Relaxed point defects in Na2HfSe3 (C2/m)

Each is one defect in a periodic cell, named by the atoms that it adds and removes. Nearby atoms may have rearranged, and its site needn't be the most stable one. Unless it was free, the lattice is the bulk crystal's, which may come from another functional.

One Se vacancy (Hf8Na16Se23, charge +2), loosely relaxed in r2SCAN+rVV10:
47
Lattice="5.7633 -5.966 -6.7932 5.7633 5.966 -6.7932 7.9982 -5.966 6.8047" pbc="T T T"
Hf 10.359 -2.039 -10.162
Se 11.656 -3.814 -8.697
Se 11.324 0.022 -8.688
Se 8.177 -2.153 -8.642
Se 8.001 2.105 -8.554
Na 9.401 -4.145 -6.947
Na 12.646 -1.858 -6.814
Na 9.221 -0.034 -6.752
Na 16.121 -4.025 -6.732
Se 10.253 2.152 -4.955
Se 6.801 3.842 -4.951
Se 10.504 -5.979 -4.935
Se 17.485 -5.906 -4.883
Se 13.663 -3.805 -4.941
Se 10.153 -2.187 -4.944
Se 7.108 -0.047 -4.87
Hf 8.061 2.109 -3.466
Hf 11.492 -7.988 -3.411
Na 14.887 -6.003 -3.44
Hf 11.478 -3.989 -3.418
Hf 14.841 -1.965 -3.439
Na 4.602 -0.002 -3.386
Na 11.528 0.022 -3.439
Na 8.065 -6.006 -3.35
Hf 4.263 -4.018 -3.167
Hf 8.259 -1.751 -3.206
Se 5.923 -2.282 -2.121
Se 9.298 -8.126 -1.879
Se 12.422 -5.97 -1.904
Se 9.26 -3.803 -1.913
Se 12.685 -2.169 -1.898
Se 2.102 -0.012 -1.881
Se 12.74 -9.764 -1.84
Se 9.114 0.106 -1.79
Na 13.655 -0.14 -0.14
Na 13.743 -7.769 -0.022
Na 10.325 -5.957 -0.012
Na 6.885 -4.083 -0.032
Na 3.44 -1.863 -0.012
Na 6.889 -0.02 0.011
Na 13.662 -4.12 0.068
Na 10.328 -1.892 0.052
Se 8.22 -5.958 1.867
Se 11.363 -3.802 1.9
Se 7.915 -2.174 1.863
Se 11.39 -8.165 1.959
Hf 9.16 -3.94 3.429

One Hf vacancy (Hf7Na16Se24, charge -4), loosely relaxed in r2SCAN+rVV10:
47
Lattice="5.7633 -5.966 -6.7932 5.7633 5.966 -6.7932 7.9982 -5.966 6.8047" pbc="T T T"
Hf 10.364 -1.819 -10.199
Se 11.587 -3.912 -8.713
Se 8.146 -2.159 -8.693
Se 11.387 -0.166 -8.569
Se 7.998 2.171 -8.564
Na 9.179 0.062 -6.893
Na 9.234 -4.035 -6.791
Na 12.628 -1.95 -6.78
Na 5.783 -5.903 -6.7
Na 16.143 -4.117 -6.731
Na 5.69 -1.893 -6.7
Se 17.341 -6.124 -5.007
Se 6.968 -3.792 -5.031
Se 10.539 -5.949 -4.907
Se 13.681 -3.841 -4.918
Se 10.285 -2.103 -4.897
Se 7.116 0.01 -4.929
Se 10.235 2.19 -4.928
Se 6.818 3.8 -4.905
Hf 11.479 -7.964 -3.403
Na 7.965 -5.927 -3.415
Na 14.995 -5.926 -3.378
Hf 11.484 -3.856 -3.391
Hf 7.865 -2.11 -3.407
Hf 15.098 -2.117 -3.389
Na 4.604 -0.151 -3.401
Na 11.486 0.044 -3.404
Hf 8.007 1.973 -3.34
Se 12.724 -9.741 -1.869
Se 9.28 -8.117 -1.879
Se 12.427 -5.955 -1.888
Se 9.282 -3.834 -1.878
Se 12.677 -2.097 -1.894
Se 2.085 0.003 -1.872
Se 9.077 0.026 -1.913
Se 5.955 -2.044 -1.771
Na 6.827 -4.12 -0.065
Na 3.509 -1.89 -0.099
Na 10.278 -5.965 0.025
Na 13.724 -4.039 -0.008
Na 10.334 -1.946 -0.004
Na 6.931 -0.001 -0.028
Se 11.252 -8.012 1.778
Se 8.134 -5.939 1.902
Se 11.377 -3.915 1.924
Se 7.921 -2.149 1.881
Hf 9.191 -3.993 3.35

One interstitial Se atom (Hf8Na16Se25, charge -2), relaxed in r2SCAN+rVV10:
49
Lattice="5.7633 -5.966 -6.7932 5.7633 5.966 -6.7932 7.9982 -5.966 6.8047" pbc="T T T"
Hf 10.234 -2.112 -10.09
Se 11.274 -0.027 -8.652
Se 8.184 2.083 -8.69
Se 11.622 -3.803 -8.649
Se 8.036 -2.131 -8.573
Na 9.207 -4.074 -6.753
Na 12.649 -1.892 -6.76
Na 9.212 0.001 -6.752
Na 5.847 -5.962 -6.69
Na 16.157 -4.109 -6.741
Se 6.176 3.517 -5.083
Se 10.966 -5.582 -5.047
Se 17.36 -5.955 -4.867
Se 6.864 -3.84 -4.888
Se 13.821 -3.739 -4.886
Se 10.326 -2.108 -4.885
Se 7.084 -0.011 -4.923
Se 8.899 -7.561 -4.85
Se 10.47 1.718 -4.795
Hf 11.191 -7.894 -3.623
Hf 8.059 2.237 -3.626
Na 14.856 -5.995 -3.404
Hf 4.631 -3.991 -3.436
Hf 14.948 -2.001 -3.351
Hf 8.17 -1.928 -3.399
Na 4.634 0.072 -3.404
Hf 11.597 -3.904 -3.293
Na 11.597 -0.121 -3.171
Na 8.011 -5.794 -3.077
Se 12.371 -6.037 -1.895
Se 5.965 -2.196 -1.911
Se 2.139 0.053 -1.864
Se 9.038 0.06 -1.938
Se 12.623 -9.758 -1.829
Se 9.366 -3.733 -1.808
Se 9.29 -8.197 -1.685
Se 12.845 -2.153 -1.735
Na 3.68 -1.877 -0.567
Na 13.711 -4.371 -0.119
Na 7.039 -0.029 -0.144
Na 13.723 -7.897 0.043
Na 10.298 -5.999 0.05
Na 6.865 -4.127 0.063
Na 10.293 -1.815 0.074
Se 11.439 -8.069 1.942
Se 8.178 -6.003 1.946
Se 11.129 -3.844 1.935
Se 7.832 -2.153 1.884
Hf 9.003 -3.928 3.495

One interstitial Hf atom (Hf9Na16Se24, charge +4), loosely relaxed in r2SCAN+rVV10:
49
Lattice="5.7633 -5.966 -6.7932 5.7633 5.966 -6.7932 7.9982 -5.966 6.8047" pbc="T T T"
Hf 10.137 -1.984 -10.122
Se 11.37 -0.037 -8.738
Se 11.513 -3.841 -8.624
Se 8.043 -2.148 -8.637
Se 8.244 2.197 -8.639
Na 9.439 -0.591 -6.857
Na 9.169 -4.098 -6.773
Na 12.679 -1.894 -6.77
Na 12.744 -5.949 -6.716
Na 16.106 -4.089 -6.742
Hf 8.047 2.085 -6.152
Se 6.883 -3.821 -4.972
Se 7.139 0.066 -5.032
Se 10.19 2.193 -4.963
Se 17.421 -5.961 -4.882
Se 10.567 -5.942 -4.882
Se 13.752 -3.822 -4.891
Se 10.303 -2.208 -4.875
Se 6.757 3.793 -4.941
Hf 4.77 -3.971 -3.486
Hf 14.858 -1.888 -3.451
Na 4.56 0.005 -3.454
Hf 11.58 -7.843 -3.352
Na 8.098 -5.967 -3.423
Na 14.935 -5.954 -3.385
Hf 11.592 -3.953 -3.4
Na 11.478 -0.023 -3.408
Hf 8.195 -2.2 -3.316
Hf 8.002 2.025 -2.969
Se 5.965 -2.141 -1.968
Se 12.611 -9.789 -1.888
Se 12.737 -2.112 -1.873
Se 2.073 0.032 -1.905
Se 9.039 -0.036 -1.896
Se 9.282 -8.07 -1.832
Se 12.489 -5.977 -1.839
Se 9.359 -3.869 -1.82
Na 3.902 -1.374 -0.325
Na 6.941 -4.118 -0.092
Na 13.669 -7.899 0.017
Na 13.038 -4.053 0.03
Na 10.311 -6.049 0.068
Na 10.297 -1.838 0.052
Se 11.363 -8.152 1.942
Se 8.141 -5.952 1.86
Se 7.868 -2.165 1.86
Se 11.231 -3.789 1.967
Hf 9.027 -3.972 3.425
Na 7.943 -5.911 6.728

One interstitial Hf atom (Hf9Na16Se24, charge +3, atomic moments summing to 0.7 μB), loosely relaxed in r2SCAN+rVV10:
49
Lattice="5.7633 -5.966 -6.7932 5.7633 5.966 -6.7932 7.9982 -5.966 6.8047" pbc="T T T"
Hf 10.187 -2.003 -10.112
Se 11.376 -0.032 -8.731
Se 11.511 -3.836 -8.641
Se 8.06 -2.167 -8.64
Se 8.248 2.193 -8.604
Na 9.431 -0.575 -6.867
Na 9.179 -4.098 -6.773
Na 16.085 -4.082 -6.757
Na 12.694 -1.926 -6.801
Na 12.734 -5.915 -6.735
Hf 8.037 2.079 -6.066
Se 7.106 -0.002 -5.051
Se 6.879 -3.822 -4.962
Se 10.272 2.172 -4.995
Se 6.722 3.862 -4.964
Se 17.399 -5.951 -4.87
Se 10.567 -5.943 -4.889
Se 13.754 -3.826 -4.88
Se 10.306 -2.204 -4.886
Hf 4.757 -3.978 -3.48
Na 8.105 -5.961 -3.421
Na 14.932 -5.958 -3.355
Hf 11.579 -3.952 -3.398
Hf 14.872 -1.903 -3.427
Na 4.577 0.02 -3.449
Na 11.467 -0.026 -3.391
Hf 11.539 -7.878 -3.344
Hf 8.184 -2.145 -3.309
Hf 8.024 2.022 -3.087
Se 5.95 -2.144 -1.957
Se 12.629 -9.796 -1.877
Se 12.731 -2.115 -1.87
Se 2.079 0.033 -1.901
Se 9.036 -0.042 -1.885
Se 9.295 -8.058 -1.842
Se 12.461 -5.985 -1.845
Se 9.357 -3.854 -1.822
Na 3.887 -1.403 -0.311
Na 6.942 -4.109 -0.082
Na 13.712 -11.872 -0.042
Na 13.668 -7.899 0.015
Na 13.063 -4.073 0.01
Na 10.292 -6.051 0.058
Na 10.277 -1.82 0.061
Se 11.365 -8.142 1.943
Se 8.139 -5.963 1.869
Se 11.241 -3.787 1.945
Se 7.878 -2.149 1.871
Hf 9.036 -3.962 3.412

Se in place of one Na atom (Hf8Na15Se25, charge +1), relaxed in r2SCAN+rVV10:
48
Lattice="5.7633 -5.966 -6.7932 5.7633 5.966 -6.7932 7.9982 -5.966 6.8047" pbc="T T T"
Hf 10.456 -2.001 -10.293
Se 8.336 -2.191 -8.812
Se 11.372 0.032 -8.775
Se 11.658 -3.792 -8.704
Se 8.077 2.107 -8.577
Na 9.216 -4.075 -6.851
Na 12.646 -1.838 -6.801
Na 9.193 -0.086 -6.846
Na 16.058 -4.086 -6.741
Se 6.598 -3.636 -5.126
Se 10.501 -5.951 -4.957
Se 6.899 3.796 -5.007
Se 17.399 -5.959 -4.937
Se 13.626 -3.795 -4.899
Se 10.21 -2.148 -4.94
Se 7.104 0.024 -4.905
Se 10.336 2.129 -4.857
Hf 11.461 -7.863 -3.455
Na 8.072 -6.024 -3.427
Na 14.911 -5.991 -3.383
Hf 11.453 -3.924 -3.401
Hf 8.055 -1.89 -3.365
Na 11.457 -0.057 -3.368
Na 4.607 -0.028 -3.413
Hf 8.072 2.042 -3.398
Hf 4.395 -3.956 -3.315
Hf 14.826 -2.001 -3.312
Se 9.182 -3.836 -1.959
Se 9.32 -8.119 -1.858
Se 12.414 -5.954 -1.901
Se 5.828 -2.182 -1.908
Se 2.12 0.006 -1.867
Se 12.623 -2.169 -1.791
Se 9.019 0.009 -1.849
Se 12.919 -9.609 -1.694
Se 13.748 -8.09 -0.014
Na 10.327 -6.042 0.041
Na 13.765 -4.187 -0.007
Na 6.885 -4.107 -0.012
Na 3.506 -1.904 -0.024
Na 10.253 -1.908 0.002
Na 13.763 -0.088 0.003
Na 6.882 -0.015 -0.004
Se 11.446 -3.862 1.766
Se 7.931 -2.181 1.896
Se 11.187 -8.157 2.006
Se 8.149 -5.928 1.97
Hf 9.368 -3.953 3.304

Se in place of one Na atom (Hf8Na15Se25, charge +3), loosely relaxed in r2SCAN+rVV10:
48
Lattice="5.7633 -5.966 -6.7932 5.7633 5.966 -6.7932 7.9982 -5.966 6.8047" pbc="T T T"
Hf 10.349 -1.932 -10.194
Se 11.46 -3.983 -8.76
Se 8.158 -2.136 -8.689
Se 8.163 2.14 -8.685
Se 11.349 -0.005 -8.647
Na 5.807 -5.963 -6.76
Na 12.684 -5.964 -6.756
Na 16.069 -4.111 -6.835
Na 9.128 -0.005 -6.829
Na 9.146 -4.077 -6.741
Na 12.627 -1.856 -6.736
Se 10.553 -5.963 -4.909
Se 17.355 -5.962 -4.927
Se 6.784 -3.836 -4.895
Se 13.69 -3.81 -4.932
Se 10.219 -2.13 -4.929
Se 10.213 2.128 -4.934
Se 6.782 3.831 -4.898
Se 6.879 0.001 -4.844
Hf 11.467 -7.952 -3.391
Na 8.066 -5.967 -3.41
Na 14.879 -5.962 -3.361
Hf 4.593 -4.034 -3.392
Hf 11.467 -3.98 -3.379
Hf 8.106 -2.054 -3.419
Hf 14.833 -2.072 -3.384
Se 4.582 0.001 -3.384
Na 11.469 -0.001 -3.384
Hf 8.105 2.058 -3.412
Se 5.7 -1.981 -1.967
Se 2.324 -0.002 -1.96
Se 12.727 -9.801 -1.85
Se 12.392 -5.968 -1.866
Se 8.954 -0.002 -1.926
Se 9.245 -8.131 -1.85
Se 9.241 -3.797 -1.848
Se 12.733 -2.131 -1.844
Na 13.786 -7.855 -0.028
Na 10.26 -5.963 -0.024
Na 13.79 -4.082 -0.031
Na 10.311 -1.85 -0.041
Na 6.86 -4.115 0.058
Na 3.386 -1.886 0.054
Se 8.221 -5.966 1.939
Se 7.932 -2.159 1.861
Se 11.472 -7.963 1.977
Se 11.471 -3.971 1.976
Hf 9.067 -3.901 3.416

Se in place of one Na atom (Hf8Na15Se25, charge -1), loosely relaxed in r2SCAN+rVV10:
48
Lattice="5.7633 -5.966 -6.7932 5.7633 5.966 -6.7932 7.9982 -5.966 6.8047" pbc="T T T"
Hf 10.373 -2.03 -10.184
Se 11.651 -3.806 -8.623
Se 8.285 -2.118 -8.62
Se 11.327 0.029 -8.638
Se 8.151 2.181 -8.646
Na 12.673 -5.949 -6.772
Na 9.18 -4.103 -6.809
Na 12.69 -1.819 -6.808
Na 9.132 0.039 -6.826
Na 16.119 -4.095 -6.746
Na 5.766 1.932 -6.725
Na 5.991 -6.092 -6.56
Se 10.181 -2.166 -5.018
Se 17.441 -5.971 -4.862
Se 10.519 -5.91 -4.894
Se 6.767 -3.765 -4.916
Se 13.692 -3.76 -4.944
Se 7.098 0.042 -4.878
Se 10.268 2.211 -4.896
Se 6.859 3.812 -4.859
Na 11.384 -0.095 -3.741
Hf 11.453 -7.863 -3.388
Na 14.954 -5.948 -3.375
Hf 4.6 -3.924 -3.374
Hf 11.465 -3.868 -3.439
Hf 7.997 -2.002 -3.433
Hf 14.946 -1.951 -3.402
Na 4.625 0.022 -3.405
Na 8.031 -5.919 -3.341
Hf 8.068 1.977 -3.338
Se 12.532 -5.651 -1.88
Se 9.302 -3.762 -1.885
Se 12.706 -2.057 -1.896
Se 2.219 -0.006 -1.852
Se 9.025 -0.021 -1.873
Se 9.321 -8.093 -1.827
Se 5.857 -2.131 -1.843
Se 12.976 -8.399 -1.363
Na 6.936 -4.089 -0.002
Na 3.475 -1.876 0.003
Na 10.382 -1.869 0.024
Na 10.467 -5.959 0.052
Se 11.361 -8.117 1.927
Se 8.289 -5.919 1.881
Se 7.896 -2.173 1.927
Se 11.3 -3.782 1.984
Hf 9.018 -3.859 3.681
Se 6.887 -4.767 5.031

Se in place of one Na atom (Hf8Na15Se25, charge -3), relaxed in r2SCAN+rVV10:
48
Lattice="5.7633 -5.966 -6.7932 5.7633 5.966 -6.7932 7.9982 -5.966 6.8047" pbc="T T T"
Hf 10.379 -2.039 -10.191
Se 11.649 -3.854 -8.669
Se 11.384 -0.003 -8.672
Se 8.215 -2.213 -8.623
Se 8.212 2.214 -8.623
Na 15.942 -4.206 -6.901
Na 12.696 -5.966 -6.76
Na 9.268 -4.18 -6.832
Na 5.78 -1.905 -6.791
Na 12.702 -1.912 -6.797
Na 9.265 -0.007 -6.807
Na 5.777 1.904 -6.793
Na 18.977 -5.96 -6.633
Se 10.255 -2.169 -4.952
Se 10.248 2.169 -4.959
Se 10.578 -5.965 -4.911
Se 6.823 -3.87 -4.924
Se 13.774 -3.787 -4.869
Se 7.131 0 -4.949
Se 6.822 3.867 -4.926
Se 17.23 -5.965 -4.686
Se 3.425 0.005 -3.58
Hf 11.585 -8.034 -3.43
Na 8.108 -5.965 -3.398
Hf 4.608 -3.928 -3.39
Hf 11.595 -3.905 -3.419
Hf 7.997 -2.05 -3.434
Na 11.497 0.001 -3.421
Hf 7.992 2.045 -3.427
Na 14.854 -5.969 -3.257
Se 12.76 -9.785 -1.911
Se 9.316 -8.12 -1.913
Se 9.32 -3.809 -1.909
Se 5.892 -2.117 -1.876
Se 12.767 -2.14 -1.914
Se 8.989 0 -1.948
Se 12.408 -5.969 -1.84
Se 1.583 0.003 -1.271
Na 3.511 -1.781 -0.056
Na 10.182 -1.75 -0.107
Na 6.948 -4.062 -0.01
Na 10.478 -5.966 0.232
Se 11.399 -8.498 1.628
Se 11.398 -3.434 1.621
Se 8.148 -5.967 1.873
Se 8.009 -2.184 1.927
Hf 9.493 -7.707 3.46
Hf 9.491 -4.218 3.461

Se in place of one Na atom (Hf8Na15Se25, charge +2, atomic moments summing to 0.7 μB), loosely relaxed in r2SCAN+rVV10:
48
Lattice="5.7633 -5.966 -6.7932 5.7633 5.966 -6.7932 7.9982 -5.966 6.8047" pbc="T T T"
Na 11.475 -0.002 -13.52
Hf 10.35 -1.956 -10.196
Se 11.494 -3.996 -8.798
Se 8.166 -2.14 -8.679
Se 11.377 -0.005 -8.674
Se 8.168 2.144 -8.676
Na 9.236 0 -6.859
Na 9.147 -4.1 -6.771
Na 16.051 -4.079 -6.799
Na 5.797 -1.866 -6.812
Na 12.645 -1.883 -6.77
Na 5.798 1.859 -6.812
Na 12.69 -5.963 -6.745
Se 10.267 -2.16 -4.956
Se 7.153 0 -4.987
Se 10.262 2.16 -4.962
Se 10.542 -5.964 -4.918
Se 17.325 -5.962 -4.903
Se 6.776 -3.827 -4.907
Se 13.698 -3.788 -4.898
Se 6.776 3.822 -4.908
Hf 8.123 -2.007 -3.483
Hf 8.124 2.01 -3.474
Hf 11.47 -7.952 -3.397
Na 8.064 -5.964 -3.431
Hf 4.592 -4.01 -3.391
Hf 11.468 -3.981 -3.382
Se 4.59 0 -3.397
Na 11.464 0 -3.386
Na 14.874 -5.964 -3.349
Hf 14.818 -2.01 -3.305
Se 5.733 -1.967 -2.004
Se 9.239 -8.141 -1.88
Se 12.397 -5.97 -1.861
Se 9.238 -3.788 -1.878
Se 8.972 -0.001 -1.912
Se 12.672 -9.773 -1.823
Se 12.678 -2.161 -1.818
Se 2.029 0 -1.807
Na 10.253 -5.967 -0.03
Na 6.88 -4.085 0.02
Na 3.384 -1.858 0.022
Na 10.291 -1.883 -0.005
Se 8.198 -5.965 1.928
Se 7.938 -2.181 1.893
Se 11.446 -7.938 2.017
Se 11.443 -3.997 2.015
Hf 9.053 -3.961 3.496

Se in place of one Na atom (Hf8Na15Se25, charge -2, atomic moments summing to 0.6 μB), loosely relaxed in r2SCAN+rVV10:
48
Lattice="5.7633 -5.966 -6.7932 5.7633 5.966 -6.7932 7.9982 -5.966 6.8047" pbc="T T T"
Hf 10.379 -2.038 -10.207
Se 11.647 -3.817 -8.689
Se 11.37 -0.002 -8.694
Se 8.222 -2.213 -8.632
Se 8.222 2.215 -8.631
Na 15.966 -4.18 -6.873
Na 12.695 -5.965 -6.787
Na 9.285 -4.131 -6.803
Na 5.787 -1.894 -6.802
Na 12.712 -1.897 -6.812
Na 9.251 -0.003 -6.807
Na 5.79 1.893 -6.805
Na 19.018 -5.959 -6.633
Se 10.263 2.154 -4.953
Se 10.597 -5.962 -4.925
Se 6.818 -3.85 -4.925
Se 13.761 -3.781 -4.873
Se 10.27 -2.154 -4.95
Se 7.105 -0.001 -4.943
Se 6.815 3.846 -4.927
Se 17.242 -5.964 -4.718
Hf 11.567 -8.025 -3.428
Na 8.107 -5.969 -3.41
Hf 4.613 -3.929 -3.406
Hf 11.575 -3.91 -3.418
Hf 8.016 -2.025 -3.437
Na 11.503 0.001 -3.421
Hf 8.012 2.018 -3.431
Na 14.872 -5.969 -3.282
Hf 15.175 -1.812 -3.337
Se 3.365 0.006 -3.298
Se 12.753 -9.783 -1.91
Se 9.316 -8.131 -1.92
Se 12.431 -5.967 -1.868
Se 9.315 -3.803 -1.918
Se 5.887 -2.15 -1.898
Se 12.759 -2.143 -1.91
Se 9 -0.001 -1.937
Se 1.629 0 -1.301
Na 10.203 -1.783 -0.079
Na 6.947 -4.071 -0.019
Na 3.527 -1.827 -0.013
Na 10.428 -5.974 0.119
Se 11.402 -8.391 1.648
Se 11.403 -3.545 1.641
Se 8.193 -5.965 1.874
Se 7.997 -2.19 1.921
Hf 9.41 -4.148 3.458

Se in place of one Hf atom (Hf7Na16Se25, charge -2), loosely relaxed in r2SCAN+rVV10:
48
Lattice="5.7633 -5.966 -6.7932 5.7633 5.966 -6.7932 7.9982 -5.966 6.8047" pbc="T T T"
Hf 10.363 -2.019 -10.191
Se 11.632 -3.88 -8.676
Se 8.163 -2.161 -8.692
Se 11.359 -0.11 -8.664
Se 7.727 2.239 -8.328
Na 9.434 -4.024 -6.877
Na 9.155 0.104 -6.916
Na 16.083 -4.113 -6.754
Na 12.712 -1.9 -6.776
Na 5.808 -5.874 -6.679
Na 5.717 -1.852 -6.734
Se 7.233 -3.725 -5.268
Se 10.398 -2.044 -4.952
Se 17.367 -6.071 -4.903
Se 10.55 -5.946 -4.921
Se 13.686 -3.822 -4.871
Se 7.102 0.04 -4.949
Se 10.246 2.203 -4.932
Se 6.803 3.808 -4.891
Hf 8.063 -2.091 -3.613
Na 7.984 -5.886 -3.474
Hf 11.482 -7.931 -3.396
Se 4.605 -4.101 -3.384
Hf 11.483 -3.876 -3.39
Na 4.604 -0.093 -3.397
Na 11.486 0.086 -3.398
Hf 8.054 1.991 -3.401
Na 14.976 -5.893 -3.307
Hf 14.903 -2.095 -3.184
Se 5.882 -2.272 -2.017
Se 12.713 -9.733 -1.855
Se 9.282 -8.103 -1.877
Se 12.415 -5.947 -1.864
Se 9.279 -3.817 -1.917
Se 9 -0.003 -1.916
Se 12.57 -2.043 -1.836
Se 2.101 0.035 -1.85
Na 3.481 -1.852 -0.067
Na 10.302 -6.006 0.02
Na 6.883 -4.112 -0.027
Na 10.258 -1.901 -0.003
Na 6.907 -0.05 -0.016
Na 13.536 -4.019 0.098
Se 8.211 -5.968 1.916
Se 11.333 -3.881 1.896
Se 7.921 -2.141 1.889
Se 11.326 -8.239 2.032
Hf 9.147 -3.979 3.418

Se in place of one Hf atom (Hf7Na16Se25, charge -4), loosely relaxed in r2SCAN+rVV10:
48
Lattice="5.7633 -5.966 -6.7932 5.7633 5.966 -6.7932 7.9982 -5.966 6.8047" pbc="T T T"
Hf 10.42 -1.921 -10.035
Se 11.713 -3.852 -8.566
Se 8.17 -2.228 -8.609
Se 11.381 -0.111 -8.576
Se 7.892 2.122 -8.347
Na 16.023 -4.174 -6.974
Na 9.192 0.025 -6.851
Na 9.284 -4.096 -6.759
Na 5.731 -5.911 -6.657
Na 5.704 -1.918 -6.687
Na 12.646 -1.865 -6.724
Se 7.036 -3.82 -5.053
Se 17.267 -6.392 -4.957
Se 13.725 -3.859 -4.958
Se 10.582 -5.976 -4.926
Se 10.309 -2.113 -4.926
Se 7.12 0.027 -4.89
Se 10.272 2.172 -4.906
Se 6.815 3.78 -4.85
Hf 11.54 -7.956 -3.408
Na 7.986 -5.941 -3.431
Hf 11.551 -3.851 -3.421
Hf 15.306 -2.272 -3.443
Hf 7.88 -2.115 -3.437
Na 11.513 0.002 -3.401
Hf 8.068 1.983 -3.364
Na 15.02 -5.949 -3.297
Na 4.76 0.045 -3.063
Se 12.733 -9.764 -1.858
Se 9.316 -8.09 -1.888
Se 12.445 -5.951 -1.903
Se 9.298 -3.834 -1.937
Se 12.754 -2.138 -1.941
Se 9.092 -0.017 -1.941
Se 5.975 -2.098 -1.768
Se 2.087 -0.055 -1.802
Na 10.111 -5.837 -0.196
Na 10.316 -2.013 -0.078
Na 3.533 -1.922 -0.067
Na 6.841 -4.117 -0.013
Na 7.002 -0.084 0.008
Na 13.612 -4.059 0.091
Se 11.429 -7.161 1.8
Se 8.151 -5.966 1.924
Se 7.97 -2.184 1.921
Se 11.382 -3.911 1.954
Se 11.558 -9.585 2.108
Hf 9.213 -4.079 3.411

Se in place of one Hf atom (Hf7Na16Se25, charge -1, atomic moments summing to 0.7 μB), loosely relaxed in r2SCAN+rVV10:
48
Lattice="5.7633 -5.966 -6.7932 5.7633 5.966 -6.7932 7.9982 -5.966 6.8047" pbc="T T T"
Hf 10.364 -2.023 -10.192
Se 11.618 -3.838 -8.662
Se 8.165 -2.164 -8.677
Se 11.337 -0.047 -8.69
Se 7.934 2.189 -8.49
Na 9.173 0.052 -6.858
Na 12.677 -5.955 -6.776
Na 9.304 -4.063 -6.83
Na 16.084 -4.099 -6.758
Na 12.689 -1.89 -6.779
Na 5.785 -5.921 -6.733
Se 7.028 -3.773 -5.104
Se 10.543 -5.955 -4.915
Se 17.39 -6.009 -4.878
Se 13.682 -3.811 -4.884
Se 10.325 -2.101 -4.946
Se 7.096 0.03 -4.934
Se 10.246 2.175 -4.922
Se 6.801 3.801 -4.908
Hf 8.05 -2.056 -3.526
Hf 11.483 -7.961 -3.397
Na 8.026 -5.936 -3.442
Se 4.607 -4.01 -3.392
Hf 11.482 -3.919 -3.389
Na 4.602 -0.03 -3.396
Na 11.487 0.031 -3.395
Hf 8.049 2.004 -3.4
Na 14.938 -5.937 -3.342
Hf 14.918 -2.062 -3.267
Se 5.859 -2.203 -1.957
Se 12.716 -9.758 -1.866
Se 9.285 -8.111 -1.871
Se 12.423 -5.957 -1.871
Se 9.285 -3.807 -1.902
Se 2.104 0.023 -1.861
Se 8.991 -0.01 -1.902
Se 12.643 -2.101 -1.839
Na 13.728 -7.827 0.043
Na 10.292 -5.961 -0.011
Na 6.884 -4.1 -0.022
Na 13.657 -4.059 0.044
Na 3.468 -1.863 -0.038
Na 10.283 -1.885 -0.002
Se 8.219 -5.978 1.904
Se 11.346 -3.839 1.878
Se 7.92 -2.147 1.882
Se 11.35 -8.169 1.972
Hf 9.153 -3.968 3.418

Se in place of one Hf atom (Hf7Na16Se25, charge -3, atomic moments summing to 0.6 μB), loosely relaxed in r2SCAN+rVV10:
48
Lattice="5.7633 -5.966 -6.7932 5.7633 5.966 -6.7932 7.9982 -5.966 6.8047" pbc="T T T"
Hf 10.453 -1.938 -10.046
Se 11.697 -3.856 -8.585
Se 8.184 -2.213 -8.635
Se 11.378 -0.099 -8.612
Se 7.943 2.138 -8.436
Na 16.076 -4.14 -6.859
Na 9.274 -4.085 -6.76
Na 5.798 -1.87 -6.751
Na 12.636 -1.858 -6.758
Na 9.233 0 -6.827
Na 5.769 -5.93 -6.66
Se 7.006 -3.8 -5.068
Se 17.255 -6.363 -4.975
Se 13.708 -3.846 -4.981
Se 10.581 -5.972 -4.915
Se 10.312 -2.109 -4.921
Se 7.13 0.034 -4.904
Se 10.278 2.17 -4.906
Se 6.828 3.779 -4.876
Se 17.32 -3.707 -4.326
Na 7.987 -5.934 -3.451
Hf 15.152 -2.189 -3.476
Hf 11.53 -7.966 -3.39
Hf 11.516 -3.868 -3.431
Hf 7.879 -2.105 -3.44
Na 11.518 0.004 -3.377
Hf 8.089 1.979 -3.355
Na 14.96 -5.981 -3.336
Na 4.748 0.054 -3.133
Se 9.315 -8.096 -1.874
Se 12.445 -5.948 -1.89
Se 9.298 -3.835 -1.94
Se 12.768 -2.151 -1.927
Se 9.095 0 -1.916
Se 12.733 -9.76 -1.825
Se 5.965 -2.081 -1.796
Se 2.092 -0.054 -1.836
Na 10.132 -5.844 -0.168
Na 10.301 -2.008 -0.089
Na 3.557 -1.9 -0.066
Na 6.84 -4.105 -0.044
Na 6.979 -0.089 -0.002
Na 13.622 -4.076 0.095
Se 11.424 -7.322 1.802
Se 8.148 -5.971 1.922
Se 11.376 -3.899 1.926
Se 7.951 -2.201 1.915
Hf 9.209 -4.052 3.419

Na in place of one Se atom (Hf8Na17Se23, charge +1), loosely relaxed in r2SCAN+rVV10:
48
Lattice="5.7633 -5.966 -6.7932 5.7633 5.966 -6.7932 7.9982 -5.966 6.8047" pbc="T T T"
Hf 10.375 -1.996 -10.168
Se 11.7 -3.773 -8.71
Se 8.201 -2.183 -8.589
Se 11.327 0.032 -8.649
Se 8.114 2.182 -8.61
Na 9.63 -4.199 -7.032
Na 12.672 -1.846 -6.785
Na 9.192 -0.001 -6.762
Na 12.682 -5.993 -6.741
Na 16.09 -4.063 -6.742
Na 6.97 -4.123 -5.723
Se 10.086 -2.24 -4.972
Se 10.488 -5.998 -4.913
Se 17.492 -5.891 -4.866
Se 13.663 -3.811 -4.919
Se 7.051 0.015 -4.914
Se 10.286 2.135 -4.918
Se 6.833 3.889 -4.921
Hf 11.427 -3.975 -3.451
Hf 11.483 -7.99 -3.351
Na 14.933 -5.964 -3.357
Hf 14.907 -2.008 -3.401
Na 4.596 0.013 -3.37
Na 11.478 -0.014 -3.416
Hf 8.085 2.016 -3.45
Na 8.07 -6.011 -3.265
Hf 4.547 -3.913 -3.251
Hf 8.019 -1.952 -3.283
Se 12.4 -5.933 -1.9
Se 9.235 -3.811 -1.875
Se 12.627 -2.191 -1.934
Se 9.019 0.027 -1.872
Se 12.757 -9.747 -1.766
Se 9.316 -8.12 -1.844
Se 5.835 -2.115 -1.812
Se 2.068 0.015 -1.793
Na 13.516 -0.368 -0.182
Na 13.62 -7.594 0.002
Na 10.307 -5.937 0.02
Na 6.884 -4.069 0.033
Na 13.713 -4.043 0.04
Na 3.437 -1.877 0.039
Na 10.28 -1.881 0.033
Se 11.361 -8.098 1.925
Se 8.212 -5.94 1.923
Se 11.362 -3.775 1.914
Se 7.931 -2.142 1.925
Hf 9.156 -3.932 3.442
